Relaxed point defects in TiVGaC (P63mc)

Each is one defect in a periodic cell, named by the atoms that it adds and removes. Nearby atoms may have rearranged, and its site needn't be the most stable one. Unless it was free, the lattice is the bulk crystal's, which may come from another functional.

One C vacancy (C23Ga24Ti24V24, net moment 3.1 μB), relaxed in r2SCAN:
95
Lattice="-8.9255 -5.1531 0 8.9255 -5.1531 0 0 0 13.13" pbc="T T T"
V -2.982 -8.583 1.114
Ti 0.015 -8.603 1.148
Ti -2.99 -3.45 1.148
V 0.007 -3.429 1.114
V 2.975 -8.579 1.17
Ti -4.454 -6.006 1.16
Ti -1.495 -6.009 1.155
Ti 1.496 -6.012 1.155
Ti 4.455 -6.012 1.155
Ti 2.975 -3.422 1.156
Ti -1.48 -0.856 1.155
Ti 1.479 -0.853 1.16
Ga -1.478 -9.451 3.305
Ga -2.989 -6.851 3.305
Ga 2.975 -6.862 3.311
Ga -7.442 -4.307 3.316
Ga -4.458 -4.307 3.316
Ga -1.497 -4.298 3.305
Ga 1.499 -4.295 3.306
Ga 4.452 -4.295 3.306
Ga 0.014 -1.698 3.305
Ga -5.95 -6.86 3.373
Ga 0.003 -6.878 3.367
Ga -2.978 -1.725 3.367
Ti -5.95 -3.435 5.414
Ti 0.001 -3.435 5.411
Ti 5.95 -3.435 5.411
V -0.002 -8.578 5.455
V -4.472 -6.02 5.457
V -1.478 -6.018 5.452
V 1.477 -6.018 5.453
V 4.473 -6.018 5.453
V -2.973 -3.425 5.455
V 2.975 -3.427 5.455
V -1.497 -0.865 5.452
V 1.497 -0.866 5.457
C -2.974 -5.154 6.516
C 2.975 -5.154 6.516
C -0.002 -0.001 6.516
C -1.451 -7.708 6.56
C 1.449 -7.708 6.561
C -5.95 -5.196 6.563
C 0 -5.196 6.559
C 5.95 -5.196 6.559
C -4.424 -2.555 6.561
C -1.524 -2.555 6.56
C 1.524 -2.558 6.562
C 4.426 -2.558 6.562
Ti 1.48 -9.45 7.724
Ti -2.974 -6.866 7.722
V -0.001 -6.87 7.683
Ti 2.975 -6.864 7.721
Ti -4.455 -4.297 7.724
Ti -1.492 -4.298 7.723
Ti 1.494 -4.299 7.725
Ti 4.457 -4.299 7.725
Ti 7.442 -4.298 7.723
V -2.974 -1.717 7.683
Ti -0.001 -1.713 7.722
V 2.975 -1.719 7.682
Ga 0 -8.597 9.875
Ga -7.443 -6.005 9.868
Ga -4.458 -6.005 9.868
Ga -1.501 -6.004 9.877
Ga 1.501 -6.013 9.88
Ga 4.449 -6.013 9.88
Ga -5.95 -3.446 9.932
Ga -2.975 -3.444 9.875
Ga 0.002 -3.437 9.938
Ga 2.975 -3.433 9.878
Ga 5.948 -3.437 9.938
Ga -1.474 -0.851 9.877
V 1.471 -9.442 11.986
V -2.985 -6.876 12.025
Ti 0 -6.873 11.982
V 2.975 -6.906 12.039
V -4.446 -4.289 11.986
V -1.474 -4.289 12.025
V 1.483 -4.284 12.024
V 4.467 -4.284 12.024
V 7.425 -4.289 12.025
Ti -2.975 -1.72 11.982
V 0.01 -1.723 12.025
Ti 2.975 -1.723 11.968
C -1.524 -7.75 13.127
C 1.531 -7.765 13.124
C -4.429 -7.743 13.122
C -2.976 -5.157 13.078
C 2.975 -5.154 13.083
C 0.003 -5.111 13.126
C 5.948 -5.111 13.126
C -4.506 -2.612 13.124
C -1.451 -2.597 13.127
C 1.454 -2.59 13.122
C 0 -0.004 13.078
